Relaxed surfaces of W4O20Na15 (P-1)

Miller indices refer to the conventional cell with roughly a = 7.1 Å, b = 16.9 Å, c = 8.8 Å, alpha = 85.3°, beta = 90.5°, gamma = 114.8°. A slab's termination, or an adsorbate's site, needn't be the most stable one. Unless it was free, the lattice is the bulk crystal's, which may come from another functional.

A (010) slab (60 Na, 80 O and 16 W atoms, net moment 2 μB), relaxed in r2SCAN+U:
156
Lattice="8.8628 0 0 0.0058 14.1194 0 0 0 29.8174" pbc="T T F"
Na 4.491 4.533 6.303
Na 4.497 11.591 6.295
O 0.036 10.207 6.685
O 0.022 3.112 6.783
Na 8.099 5.199 6.89
O 4.391 6.573 6.92
Na 8.104 12.281 6.85
O 4.402 13.64 6.901
Na 3.592 1.531 7.087
Na 3.584 8.589 7.107
O 2.769 3.628 7.377
O 2.793 10.685 7.376
O 7.194 0.062 7.46
O 7.196 7.104 7.467
Na 7.008 9.405 7.635
Na 6.994 2.342 7.686
O 6.077 4.712 7.902
O 6.087 11.784 7.882
Na 2.475 6.156 8.013
O 1.585 8.341 7.982
Na 2.504 13.174 7.997
O 1.647 1.286 8.084
W 1.177 3.078 8.147
W 1.155 10.139 8.073
W 5.647 6.604 8.292
W 5.654 13.666 8.282
O 5.203 1.355 8.63
O 5.228 8.41 8.636
O 0.733 11.951 8.639
O 0.742 4.873 8.711
Na 8.786 0.146 9.071
Na 4.395 3.586 9.146
Na 8.76 7.269 9.094
Na 4.377 10.62 9.151
O 8.633 9.567 9.5
O 8.573 2.438 9.569
O 4.157 5.894 9.624
O 4.188 12.942 9.609
Na 7.535 4.443 9.84
Na 7.537 11.526 9.783
O 2.145 2.992 10.108
O 6.56 6.464 10.119
O 6.58 13.546 10.109
O 2.195 10.059 10.152
Na 6.267 1.696 10.618
Na 1.92 5.365 10.613
Na 6.347 8.739 10.611
Na 1.97 12.466 10.551
O 1.069 0.531 11.024
O 5.629 11.073 11.042
O 5.585 4.018 11.077
O 1.015 7.596 11.078
W 0.804 9.596 11.309
W 0.539 2.278 11.424
W 5.023 5.837 11.434
W 5.042 12.884 11.424
O 0.184 4.162 11.646
O 0.139 11.279 11.694
O 4.621 0.57 11.751
O 4.633 7.647 11.766
Na 3.809 2.828 11.954
Na 3.91 9.91 11.958
Na 8.208 6.401 12.077
O 8.119 8.728 12.105
Na 8.22 13.531 12.075
O 7.886 1.757 12.302
O 3.477 5.237 12.271
O 3.507 12.279 12.259
Na 2.584 0.238 12.836
O 1.735 2.364 12.847
O 1.85 9.502 12.826
O 6.197 5.856 12.921
Na 2.594 7.327 12.859
Na 7.003 10.755 12.851
O 6.223 12.898 12.902
Na 6.942 3.735 12.96
Na 1.49 4.516 13.514
Na 1.411 11.573 13.616
Na 5.677 0.814 13.703
Na 5.599 7.87 13.804
O 0.893 6.53 14.397
Na 0.147 8.651 14.358
O 0.872 13.608 14.416
Na 0.086 1.631 14.467
O 5.239 2.885 14.492
Na 4.495 5.06 14.459
O 5.354 10.022 14.47
Na 4.505 12.149 14.482
O 3.612 7.149 15.046
O 8.066 10.63 15.016
O 3.583 0.108 15.058
O 7.833 3.658 15.212
Na 7.744 5.985 15.24
Na 7.738 12.974 15.244
Na 3.179 2.477 15.361
Na 3.279 9.559 15.363
O 6.951 1.108 15.624
O 2.456 4.739 15.552
O 2.468 11.816 15.567
O 6.906 8.224 15.671
W 2.066 6.55 15.883
W 6.549 10.109 15.893
W 2.054 13.622 15.894
W 6.284 2.791 16.009
O 6.075 4.79 16.238
O 1.504 8.368 16.241
O 1.46 1.313 16.276
O 6.019 11.855 16.294
Na 0.742 3.647 16.707
Na 5.169 7.023 16.704
Na 0.822 10.69 16.7
Na 5.126 14.041 16.768
O 4.894 2.327 17.166
O 0.529 5.922 17.198
O 4.944 9.395 17.209
O 0.514 12.96 17.209
Na 8.415 0.861 17.535
Na 8.417 7.943 17.478
O 2.932 6.492 17.694
O 7.378 9.949 17.749
O 2.907 13.564 17.709
O 7.319 2.82 17.818
Na 2.713 1.766 18.167
Na 7.191 5.117 18.223
Na 2.693 8.801 18.171
Na 7.166 12.24 18.246
O 6.347 7.513 18.606
O 6.356 0.435 18.679
O 1.861 3.976 18.682
O 1.886 11.032 18.687
W 1.442 5.782 19.025
W 1.441 12.84 19.036
W 5.934 2.246 19.244
W 5.912 9.31 19.171
O 5.442 11.101 19.234
O 5.504 4.044 19.334
Na 4.614 6.23 19.303
Na 4.591 13.333 19.322
O 1.001 0.602 19.436
O 1.012 7.674 19.416
Na 0.094 10.045 19.632
Na 0.08 2.981 19.682
O 4.295 1.701 19.943
O 8.756 5.282 19.851
O 4.32 8.759 19.94
O 8.758 12.324 19.858
Na 3.505 3.797 20.211
Na 3.497 10.856 20.231
O 2.698 5.814 20.397
Na 7.852 7.187 20.428
O 2.693 12.866 20.416
Na 7.848 0.105 20.468
O 7.067 9.274 20.535
O 7.053 2.179 20.633
Na 2.591 0.795 21.024
Na 2.598 7.853 21.014

A (010) slab with H added as an adsorbate (1 H, 60 Na, 80 O and 16 W atoms, net moment 1 μB), relaxed in r2SCAN+U with the first 48 atoms held:
157
Lattice="8.8628 0 0 0.0058 14.1194 0 0 0 29.8174" pbc="T T F"
Na 4.491 4.533 6.303
Na 4.497 11.591 6.295
O 0.036 10.207 6.685
O 0.022 3.112 6.783
Na 8.099 5.199 6.89
O 4.391 6.573 6.92
Na 8.104 12.281 6.85
O 4.402 13.64 6.901
Na 3.592 1.531 7.087
Na 3.584 8.589 7.107
O 2.769 3.628 7.377
O 2.793 10.685 7.376
O 7.194 0.062 7.46
O 7.196 7.104 7.467
Na 7.008 9.405 7.635
Na 6.994 2.342 7.686
O 6.077 4.712 7.902
O 6.087 11.784 7.882
Na 2.475 6.156 8.013
O 1.585 8.341 7.982
Na 2.504 13.174 7.997
O 1.647 1.286 8.084
W 1.177 3.078 8.147
W 1.155 10.139 8.073
W 5.647 6.604 8.292
W 5.654 13.666 8.282
O 5.203 1.355 8.63
O 5.228 8.41 8.636
O 0.733 11.951 8.639
O 0.742 4.873 8.711
Na 8.786 0.146 9.071
Na 4.395 3.586 9.146
Na 8.76 7.269 9.094
Na 4.377 10.62 9.151
O 8.633 9.567 9.5
O 8.573 2.438 9.569
O 4.157 5.894 9.624
O 4.188 12.942 9.609
Na 7.535 4.443 9.84
Na 7.537 11.526 9.783
O 2.145 2.992 10.108
O 6.56 6.464 10.119
O 6.58 13.546 10.109
O 2.195 10.059 10.152
Na 6.267 1.696 10.618
Na 1.92 5.365 10.613
Na 6.347 8.739 10.611
Na 1.97 12.466 10.551
O 1.074 0.523 11.017
O 5.632 11.077 11.047
O 5.584 4.021 11.073
O 1.01 7.597 11.08
W 0.805 9.596 11.309
W 0.545 2.271 11.419
W 5.019 5.836 11.437
W 5.046 12.891 11.426
O 0.181 4.157 11.643
O 0.14 11.279 11.695
O 4.632 0.575 11.757
O 4.632 7.648 11.768
Na 3.812 2.844 11.972
Na 3.911 9.91 11.954
Na 8.205 6.404 12.081
O 8.117 8.731 12.107
Na 8.218 13.529 12.061
O 7.888 1.743 12.286
O 3.476 5.239 12.273
O 3.508 12.284 12.259
Na 2.595 0.248 12.822
O 1.739 2.357 12.836
O 1.85 9.5 12.828
Na 6.97 3.737 12.903
O 6.195 5.854 12.926
Na 2.581 7.316 12.855
Na 7.007 10.762 12.852
O 6.225 12.904 12.909
Na 1.409 4.471 13.57
Na 1.434 11.582 13.599
Na 5.724 0.86 13.714
Na 5.59 7.869 13.807
O 0.855 6.526 14.411
Na 0.122 8.648 14.357
O 0.87 13.599 14.422
Na 0.079 1.604 14.46
O 5.282 2.949 14.48
Na 4.478 5.083 14.482
O 5.344 10.03 14.464
Na 4.512 12.157 14.47
O 3.59 0.118 15.026
O 3.58 7.166 15.045
O 8.046 10.63 15.031
O 7.986 3.572 15.095
Na 7.693 5.904 15.243
Na 7.71 13.003 15.239
Na 3.262 9.552 15.34
Na 3.261 2.504 15.419
O 2.451 4.757 15.565
O 2.481 11.82 15.563
O 6.917 1.168 15.681
O 6.876 8.225 15.685
W 6.43 3.018 15.92
W 2.04 6.56 15.881
W 6.524 10.108 15.895
W 2.076 13.63 15.875
O 1.481 8.38 16.242
O 1.496 1.319 16.265
O 5.979 4.795 16.318
O 5.999 11.855 16.315
Na 5.164 0.009 16.659
Na 0.78 3.644 16.685
Na 5.143 6.964 16.709
Na 0.824 10.698 16.682
O 0.498 5.92 17.203
O 4.931 9.383 17.202
O 0.517 12.963 17.217
O 4.988 2.363 17.294
Na 8.45 0.885 17.459
Na 8.4 7.95 17.462
O 2.892 6.508 17.705
O 2.913 13.571 17.687
O 7.366 2.869 17.831
O 7.364 9.945 17.765
Na 2.705 1.769 18.15
Na 7.182 5.192 18.185
Na 2.68 8.812 18.162
Na 7.195 12.2 18.244
O 6.344 7.52 18.609
O 6.374 0.326 18.669
O 1.86 3.99 18.674
O 1.88 11.034 18.687
W 5.936 2.074 19.028
W 1.417 5.791 19.024
W 1.434 12.844 19.021
W 5.917 9.308 19.18
Na 4.571 13.173 19.165
Na 4.566 6.338 19.317
O 5.441 11.093 19.251
O 1.008 0.612 19.423
O 0.986 7.683 19.419
Na 0.083 2.984 19.627
O 5.607 4.229 19.584
Na 0.09 10.041 19.631
O 4.315 1.761 19.854
O 8.728 5.28 19.855
O 4.311 8.751 19.938
O 8.765 12.336 19.876
Na 3.523 3.832 20.155
Na 3.486 10.844 20.249
H 6.249 4.232 20.302
O 2.667 5.824 20.403
Na 7.848 7.198 20.429
O 2.717 12.879 20.379
Na 7.898 0.134 20.502
O 7.043 2.198 20.46
O 7.061 9.272 20.553
Na 2.649 0.808 20.964
Na 2.57 7.866 21.012

A (010) slab with H added as an adsorbate (1 H, 60 Na, 80 O and 16 W atoms, net moment 1 μB), relaxed in r2SCAN+U with the first 48 atoms held:
157
Lattice="8.8628 0 0 0.0058 14.1194 0 0 0 29.8174" pbc="T T F"
Na 4.491 4.533 6.303
Na 4.497 11.591 6.295
O 0.036 10.207 6.685
O 0.022 3.112 6.783
Na 8.099 5.199 6.89
O 4.391 6.573 6.92
Na 8.104 12.281 6.85
O 4.402 13.64 6.901
Na 3.592 1.531 7.087
Na 3.584 8.589 7.107
O 2.769 3.628 7.377
O 2.793 10.685 7.376
O 7.194 0.062 7.46
O 7.196 7.104 7.467
Na 7.008 9.405 7.635
Na 6.994 2.342 7.686
O 6.077 4.712 7.902
O 6.087 11.784 7.882
Na 2.475 6.156 8.013
O 1.585 8.341 7.982
Na 2.504 13.174 7.997
O 1.647 1.286 8.084
W 1.177 3.078 8.147
W 1.155 10.139 8.073
W 5.647 6.604 8.292
W 5.654 13.666 8.282
O 5.203 1.355 8.63
O 5.228 8.41 8.636
O 0.733 11.951 8.639
O 0.742 4.873 8.711
Na 8.786 0.146 9.071
Na 4.395 3.586 9.146
Na 8.76 7.269 9.094
Na 4.377 10.62 9.151
O 8.633 9.567 9.5
O 8.573 2.438 9.569
O 4.157 5.894 9.624
O 4.188 12.942 9.609
Na 7.535 4.443 9.84
Na 7.537 11.526 9.783
O 2.145 2.992 10.108
O 6.56 6.464 10.119
O 6.58 13.546 10.109
O 2.195 10.059 10.152
Na 6.267 1.696 10.618
Na 1.92 5.365 10.613
Na 6.347 8.739 10.611
Na 1.97 12.466 10.551
O 1.07 0.531 11.024
O 5.631 11.075 11.049
O 5.583 4.016 11.075
O 1.012 7.598 11.077
W 0.805 9.597 11.309
W 0.542 2.275 11.422
W 5.022 5.835 11.431
W 5.042 12.883 11.427
O 0.183 4.162 11.65
O 0.133 11.277 11.696
O 4.621 0.574 11.753
O 4.636 7.644 11.759
Na 3.805 2.813 11.933
Na 8.197 6.404 12.037
Na 3.918 9.935 12.011
O 8.115 8.724 12.098
Na 8.215 13.525 12.062
O 7.888 1.755 12.299
O 3.477 5.238 12.276
O 3.508 12.283 12.261
Na 2.581 0.224 12.839
O 1.736 2.361 12.85
Na 2.603 7.348 12.826
O 1.842 9.502 12.83
Na 6.942 3.728 12.946
O 6.202 5.853 12.917
Na 7.001 10.76 12.894
O 6.224 12.906 12.902
Na 1.504 4.51 13.502
Na 5.672 0.807 13.712
Na 1.32 11.53 13.683
Na 5.651 7.904 13.753
O 0.903 6.537 14.374
Na 0.104 8.684 14.375
O 0.873 13.613 14.423
Na 0.081 1.618 14.46
O 5.237 2.882 14.5
Na 4.503 5.064 14.457
O 5.307 10.024 14.455
Na 4.506 12.157 14.495
O 3.616 7.144 15.033
O 3.584 0.11 15.073
Na 7.694 6.01 15.132
O 8.029 10.643 15.057
O 7.831 3.67 15.196
Na 7.726 12.934 15.243
Na 3.18 2.464 15.349
Na 3.309 9.6 15.444
O 6.957 1.124 15.64
O 2.456 4.746 15.576
O 6.987 8.233 15.564
O 2.455 11.819 15.589
W 2.064 6.572 15.829
W 6.46 10.072 15.923
W 2.046 13.62 15.898
W 6.291 2.807 16.005
O 6.081 4.803 16.218
O 1.466 1.326 16.285
O 1.522 8.35 16.253
O 6.03 11.869 16.302
Na 5.251 7.159 16.641
Na 0.727 3.599 16.656
Na 0.755 10.694 16.729
Na 5.148 14.038 16.769
O 4.919 2.368 17.197
O 0.536 5.897 17.209
O 5.059 9.381 17.205
O 0.554 12.988 17.227
Na 8.397 7.924 17.412
Na 8.427 0.86 17.543
O 2.883 6.505 17.726
O 2.951 13.574 17.722
O 7.353 2.85 17.829
O 7.459 9.926 17.761
Na 2.802 8.878 18.131
Na 2.772 1.726 18.17
Na 7.222 5.161 18.155
Na 7.215 12.205 18.243
O 6.394 7.383 18.558
O 6.378 0.472 18.699
O 1.888 3.9 18.668
O 1.927 11.061 18.691
W 1.514 5.657 18.928
W 1.519 12.864 19.047
Na 4.599 6.234 19.15
W 6.003 9.25 19.087
W 5.976 2.28 19.256
Na 4.695 13.237 19.315
O 5.568 4.099 19.391
O 1.074 7.867 19.412
O 5.648 11.034 19.441
O 1.074 0.641 19.466
Na 0.111 2.936 19.683
Na 0.079 10.177 19.665
O 8.816 5.408 19.828
H 0.188 7.907 19.796
O 4.387 8.701 19.878
O 8.818 12.385 19.866
O 4.336 1.759 19.964
Na 3.602 10.827 20.196
Na 3.578 3.819 20.279
O 2.708 5.824 20.333
O 7.235 8.992 20.418
O 2.777 12.861 20.419
Na 7.89 0.128 20.474
O 7.096 2.206 20.647
Na 7.214 6.748 20.577
Na 2.68 0.781 21.04
Na 2.699 7.859 20.991

A (010) slab with H added as an adsorbate (1 H, 60 Na, 80 O and 16 W atoms, net moment 1 μB), relaxed in r2SCAN+U with the first 48 atoms held:
157
Lattice="8.8628 0 0 0.0058 14.1194 0 0 0 29.8174" pbc="T T F"
Na 4.491 4.533 6.303
Na 4.497 11.591 6.295
O 0.036 10.207 6.685
O 0.022 3.112 6.783
Na 8.099 5.199 6.89
O 4.391 6.573 6.92
Na 8.104 12.281 6.85
O 4.402 13.64 6.901
Na 3.592 1.531 7.087
Na 3.584 8.589 7.107
O 2.769 3.628 7.377
O 2.793 10.685 7.376
O 7.194 0.062 7.46
O 7.196 7.104 7.467
Na 7.008 9.405 7.635
Na 6.994 2.342 7.686
O 6.077 4.712 7.902
O 6.087 11.784 7.882
Na 2.475 6.156 8.013
O 1.585 8.341 7.982
Na 2.504 13.174 7.997
O 1.647 1.286 8.084
W 1.177 3.078 8.147
W 1.155 10.139 8.073
W 5.647 6.604 8.292
W 5.654 13.666 8.282
O 5.203 1.355 8.63
O 5.228 8.41 8.636
O 0.733 11.951 8.639
O 0.742 4.873 8.711
Na 8.786 0.146 9.071
Na 4.395 3.586 9.146
Na 8.76 7.269 9.094
Na 4.377 10.62 9.151
O 8.633 9.567 9.5
O 8.573 2.438 9.569
O 4.157 5.894 9.624
O 4.188 12.942 9.609
Na 7.535 4.443 9.84
Na 7.537 11.526 9.783
O 2.145 2.992 10.108
O 6.56 6.464 10.119
O 6.58 13.546 10.109
O 2.195 10.059 10.152
Na 6.267 1.696 10.618
Na 1.92 5.365 10.613
Na 6.347 8.739 10.611
Na 1.97 12.466 10.551
O 1.069 0.531 11.024
O 5.63 11.074 11.047
O 5.586 4.016 11.075
O 1.011 7.598 11.08
W 0.804 9.596 11.31
W 0.54 2.278 11.424
W 5.024 5.835 11.432
W 5.042 12.883 11.424
O 0.184 4.162 11.646
O 0.137 11.28 11.695
O 4.623 0.571 11.752
O 4.637 7.646 11.763
Na 3.81 2.827 11.949
Na 3.913 9.912 11.974
Na 8.212 6.403 12.079
O 8.115 8.73 12.106
Na 8.219 13.53 12.07
O 7.887 1.757 12.303
O 3.478 5.237 12.27
O 3.506 12.281 12.261
Na 2.585 0.239 12.834
O 1.736 2.364 12.847
O 1.847 9.505 12.826
O 6.2 5.853 12.918
Na 2.598 7.336 12.854
Na 7.009 10.757 12.867
O 6.223 12.899 12.904
Na 6.948 3.737 12.958
Na 1.498 4.518 13.508
Na 1.414 11.573 13.618
Na 5.688 0.819 13.699
Na 5.628 7.869 13.783
O 0.902 6.531 14.395
Na 0.125 8.661 14.376
O 0.872 13.612 14.419
Na 0.087 1.633 14.467
O 5.247 2.891 14.494
Na 4.508 5.063 14.458
O 5.309 10.01 14.458
Na 4.503 12.161 14.482
O 3.623 7.152 15.026
O 3.583 0.113 15.06
O 8.021 10.622 15.053
O 7.837 3.666 15.221
Na 7.749 5.994 15.238
Na 7.729 12.948 15.228
Na 3.185 2.477 15.352
Na 3.284 9.584 15.421
O 2.47 4.739 15.545
O 6.956 1.114 15.626
O 2.465 11.823 15.573
O 6.945 8.229 15.652
W 2.087 6.551 15.868
W 6.467 10.082 15.897
W 2.053 13.628 15.895
W 6.291 2.796 16.009
O 1.524 8.368 16.235
O 1.466 1.322 16.277
O 6.078 4.799 16.253
O 6.02 11.857 16.294
Na 0.762 3.648 16.701
Na 5.181 7.1 16.664
Na 0.794 10.7 16.685
Na 5.134 14.037 16.764
O 4.904 2.332 17.171
O 0.547 5.917 17.203
O 0.514 12.97 17.21
O 5.015 9.423 17.268
Na 8.481 7.948 17.441
Na 8.424 0.87 17.525
O 2.953 6.493 17.676
O 2.91 13.567 17.716
O 7.331 2.822 17.825
O 7.395 9.93 17.8
Na 2.727 8.819 18.133
Na 2.725 1.771 18.165
Na 7.229 5.096 18.228
Na 7.199 12.263 18.19
O 6.407 7.385 18.637
O 6.373 0.443 18.672
O 1.886 3.974 18.683
O 1.887 11.039 18.668
W 1.462 5.782 19.017
W 5.962 9.132 19.004
W 1.44 12.84 19.034
W 5.952 2.244 19.246
Na 4.613 6.118 19.213
O 5.514 4.037 19.343
O 1.003 0.605 19.435
O 1.039 7.675 19.406
Na 4.587 13.415 19.357
Na 0.112 10.035 19.617
O 5.626 11.274 19.558
Na 0.101 2.976 19.679
O 4.345 8.803 19.83
O 4.311 1.691 19.95
O 8.788 5.28 19.864
O 8.753 12.319 19.859
Na 3.547 10.878 20.14
Na 3.513 3.784 20.238
H 6.253 11.283 20.29
O 2.734 5.821 20.38
O 7.069 9.252 20.435
O 2.687 12.863 20.415
Na 7.86 0.11 20.457
Na 7.917 7.188 20.478
O 7.069 2.178 20.636
Na 2.585 0.794 21.024
Na 2.668 7.875 20.956

A (010) slab with H added as an adsorbate (1 H, 60 Na, 80 O and 16 W atoms, net moment 1 μB), relaxed in r2SCAN+U with the first 48 atoms held:
157
Lattice="8.8628 0 0 0.0058 14.1194 0 0 0 29.8174" pbc="T T F"
Na 4.491 4.533 6.303
Na 4.497 11.591 6.295
O 0.036 10.207 6.685
O 0.022 3.112 6.783
Na 8.099 5.199 6.89
O 4.391 6.573 6.92
Na 8.104 12.281 6.85
O 4.402 13.64 6.901
Na 3.592 1.531 7.087
Na 3.584 8.589 7.107
O 2.769 3.628 7.377
O 2.793 10.685 7.376
O 7.194 0.062 7.46
O 7.196 7.104 7.467
Na 7.008 9.405 7.635
Na 6.994 2.342 7.686
O 6.077 4.712 7.902
O 6.087 11.784 7.882
Na 2.475 6.156 8.013
O 1.585 8.341 7.982
Na 2.504 13.174 7.997
O 1.647 1.286 8.084
W 1.177 3.078 8.147
W 1.155 10.139 8.073
W 5.647 6.604 8.292
W 5.654 13.666 8.282
O 5.203 1.355 8.63
O 5.228 8.41 8.636
O 0.733 11.951 8.639
O 0.742 4.873 8.711
Na 8.786 0.146 9.071
Na 4.395 3.586 9.146
Na 8.76 7.269 9.094
Na 4.377 10.62 9.151
O 8.633 9.567 9.5
O 8.573 2.438 9.569
O 4.157 5.894 9.624
O 4.188 12.942 9.609
Na 7.535 4.443 9.84
Na 7.537 11.526 9.783
O 2.145 2.992 10.108
O 6.56 6.464 10.119
O 6.58 13.546 10.109
O 2.195 10.059 10.152
Na 6.267 1.696 10.618
Na 1.92 5.365 10.613
Na 6.347 8.739 10.611
Na 1.97 12.466 10.551
O 1.068 0.531 11.025
O 5.626 11.074 11.042
O 5.585 4.016 11.077
O 1.015 7.596 11.079
W 0.805 9.596 11.31
W 0.539 2.278 11.425
W 5.024 5.834 11.434
W 5.039 12.885 11.424
O 0.184 4.162 11.648
O 0.14 11.281 11.691
O 4.62 0.572 11.751
O 4.636 7.645 11.767
Na 3.807 2.827 11.948
Na 3.912 9.91 11.971
Na 8.209 6.4 12.075
O 8.118 8.727 12.101
Na 8.217 13.531 12.067
O 7.886 1.757 12.305
O 3.479 5.236 12.272
O 3.505 12.281 12.262
Na 2.583 0.237 12.839
O 1.735 2.363 12.848
O 1.848 9.502 12.825
Na 7.005 10.759 12.835
O 6.199 5.852 12.92
Na 2.598 7.33 12.863
O 6.222 12.901 12.901
Na 6.944 3.735 12.963
Na 1.5 4.515 13.515
Na 1.412 11.573 13.617
Na 5.679 0.819 13.703
Na 5.618 7.868 13.796
O 0.907 6.522 14.401
Na 0.147 8.641 14.355
O 0.877 13.61 14.428
Na 0.092 1.633 14.472
O 5.244 2.892 14.506
Na 4.504 5.064 14.468
O 5.343 10.013 14.461
Na 4.511 12.148 14.485
O 8.064 10.644 14.971
O 3.588 0.11 15.065
O 3.622 7.147 15.051
O 7.834 3.663 15.228
Na 7.755 5.987 15.238
Na 7.734 12.979 15.237
Na 3.185 2.479 15.375
Na 3.304 9.569 15.419
O 6.953 1.111 15.631
O 2.462 4.735 15.561
O 6.955 8.234 15.642
O 2.471 11.818 15.571
W 2.082 6.548 15.886
W 6.566 10.104 15.858
W 2.064 13.623 15.902
W 6.293 2.793 16.018
O 1.5 8.363 16.239
O 1.463 1.31 16.289
O 6.076 4.802 16.265
O 6.039 11.851 16.284
Na 0.748 3.644 16.713
Na 5.201 7.088 16.702
Na 0.82 10.697 16.672
Na 5.135 14.036 16.768
O 4.9 2.328 17.179
O 0.527 5.913 17.214
O 4.903 9.379 17.239
O 0.513 12.949 17.223
Na 8.414 0.853 17.538
Na 8.407 7.931 17.471
O 2.933 6.491 17.695
O 7.362 9.953 17.713
O 2.91 13.553 17.718
O 7.322 2.815 17.831
Na 2.709 1.756 18.177
Na 2.634 8.793 18.155
Na 7.203 5.108 18.253
Na 7.158 12.224 18.254
O 6.349 0.425 18.683
O 1.85 3.969 18.695
O 6.401 7.545 18.737
O 1.889 11.019 18.684
W 5.715 9.314 18.914
W 1.429 5.777 19.031
W 1.43 12.821 19.041
W 5.929 2.238 19.249
O 5.505 4.037 19.348
Na 4.618 6.212 19.297
Na 4.598 13.317 19.344
O 0.986 0.58 19.442
O 0.995 7.673 19.409
Na 0.073 9.985 19.526
O 5.562 11.073 19.464
Na 0.072 2.976 19.696
O 4.29 1.695 19.949
O 8.758 5.284 19.884
O 4.235 8.765 19.854
O 8.756 12.284 19.877
Na 3.501 3.797 20.215
Na 3.492 10.863 20.261
O 2.7 5.82 20.393
O 2.688 12.859 20.42
Na 7.837 0.084 20.46
Na 7.848 7.215 20.463
O 7.048 2.161 20.639
O 7.062 9.277 20.577
Na 2.58 0.789 21.018
Na 2.564 7.855 21.003
H 6.902 10.134 20.983

A (010) slab (60 Na, 80 O and 16 W atoms, net moment 2 μB), relaxed in r2SCAN+U with the first 48 atoms held:
156
Lattice="8.8628 0 0 0.0058 14.1194 0 0 0 29.8174" pbc="T T F"
Na 4.491 4.533 6.303
Na 4.497 11.591 6.295
O 0.036 10.207 6.685
O 0.022 3.112 6.783
Na 8.099 5.199 6.89
O 4.391 6.573 6.92
Na 8.104 12.281 6.85
O 4.402 13.64 6.901
Na 3.592 1.531 7.087
Na 3.584 8.589 7.107
O 2.769 3.628 7.377
O 2.793 10.685 7.376
O 7.194 0.062 7.46
O 7.196 7.104 7.467
Na 7.008 9.405 7.635
Na 6.994 2.342 7.686
O 6.077 4.712 7.902
O 6.087 11.784 7.882
Na 2.475 6.156 8.013
O 1.585 8.341 7.982
Na 2.504 13.174 7.997
O 1.647 1.286 8.084
W 1.177 3.078 8.147
W 1.155 10.139 8.073
W 5.647 6.604 8.292
W 5.654 13.666 8.282
O 5.203 1.355 8.63
O 5.228 8.41 8.636
O 0.733 11.951 8.639
O 0.742 4.873 8.711
Na 8.786 0.146 9.071
Na 4.395 3.586 9.146
Na 8.76 7.269 9.094
Na 4.377 10.62 9.151
O 8.633 9.567 9.5
O 8.573 2.438 9.569
O 4.157 5.894 9.624
O 4.188 12.942 9.609
Na 7.535 4.443 9.84
Na 7.537 11.526 9.783
O 2.145 2.992 10.108
O 6.56 6.464 10.119
O 6.58 13.546 10.109
O 2.195 10.059 10.152
Na 6.267 1.696 10.618
Na 1.92 5.365 10.613
Na 6.347 8.739 10.611
Na 1.97 12.466 10.551
O 1.069 0.532 11.024
O 5.628 11.074 11.045
O 5.585 4.016 11.076
O 1.014 7.596 11.078
W 0.804 9.597 11.31
W 0.54 2.278 11.424
W 5.023 5.834 11.433
W 5.041 12.884 11.424
O 0.184 4.162 11.648
O 0.139 11.281 11.693
O 4.622 0.572 11.752
O 4.636 7.645 11.763
Na 3.807 2.825 11.945
Na 3.913 9.913 11.977
Na 8.21 6.402 12.077
O 8.117 8.728 12.102
Na 8.216 13.53 12.064
O 7.887 1.757 12.304
O 3.478 5.236 12.271
O 3.506 12.281 12.262
Na 2.584 0.237 12.837
O 1.736 2.364 12.848
O 1.847 9.503 12.825
O 6.199 5.853 12.919
Na 2.598 7.335 12.857
Na 7.007 10.758 12.853
O 6.223 12.9 12.903
Na 6.946 3.735 12.96
Na 1.5 4.517 13.512
Na 1.404 11.566 13.628
Na 5.68 0.816 13.704
Na 5.627 7.875 13.781
O 0.902 6.527 14.4
Na 0.138 8.653 14.364
O 0.878 13.613 14.423
Na 0.089 1.634 14.47
O 5.244 2.888 14.5
Na 4.505 5.061 14.457
O 5.329 10.015 14.461
Na 4.509 12.154 14.488
O 3.621 7.148 15.031
O 8.047 10.636 15.012
O 3.588 0.112 15.068
O 7.834 3.663 15.226
Na 7.748 5.99 15.234
Na 7.73 12.964 15.225
Na 3.184 2.477 15.362
Na 3.308 9.582 15.436
O 6.956 1.113 15.632
O 2.466 4.738 15.556
O 6.951 8.228 15.635
O 2.469 11.823 15.578
W 2.086 6.553 15.875
W 6.521 10.092 15.882
W 2.055 13.627 15.898
W 6.288 2.793 16.014
O 1.518 8.369 16.234
O 1.466 1.319 16.284
O 6.074 4.797 16.254
O 6.039 11.856 16.298
Na 0.752 3.65 16.708
Na 5.189 7.089 16.658
Na 0.808 10.7 16.69
Na 5.138 14.029 16.773
O 4.902 2.329 17.177
O 0.531 5.918 17.21
O 4.977 9.411 17.243
O 0.527 12.968 17.217
Na 8.458 7.944 17.44
Na 8.425 0.868 17.538
O 2.932 6.498 17.686
O 7.39 9.92 17.74
O 2.92 13.568 17.724
O 7.324 2.823 17.833
Na 2.682 8.819 18.148
Na 2.718 1.773 18.172
Na 7.207 5.105 18.236
Na 7.214 12.248 18.215
O 6.39 7.408 18.643
O 6.369 0.44 18.686
O 1.851 3.981 18.695
O 1.897 11.038 18.693
W 1.429 5.789 19.025
W 5.868 9.158 18.971
W 1.461 12.847 19.043
Na 4.593 6.137 19.231
W 5.944 2.247 19.252
O 5.501 4.039 19.347
O 5.506 11.173 19.318
O 1.018 0.611 19.447
O 1.005 7.689 19.413
Na 4.588 13.427 19.379
Na 0.059 10.073 19.599
Na 0.083 2.989 19.697
O 4.293 8.76 19.84
O 8.755 5.305 19.879
O 8.77 12.338 19.856
O 4.303 1.694 19.955
Na 3.495 3.789 20.228
Na 3.504 10.85 20.243
O 2.705 5.823 20.384
O 6.977 9.386 20.401
O 2.704 12.867 20.435
Na 7.862 0.11 20.468
Na 7.87 7.251 20.45
O 7.06 2.181 20.644
Na 2.586 0.801 21.043
Na 2.611 7.862 20.979
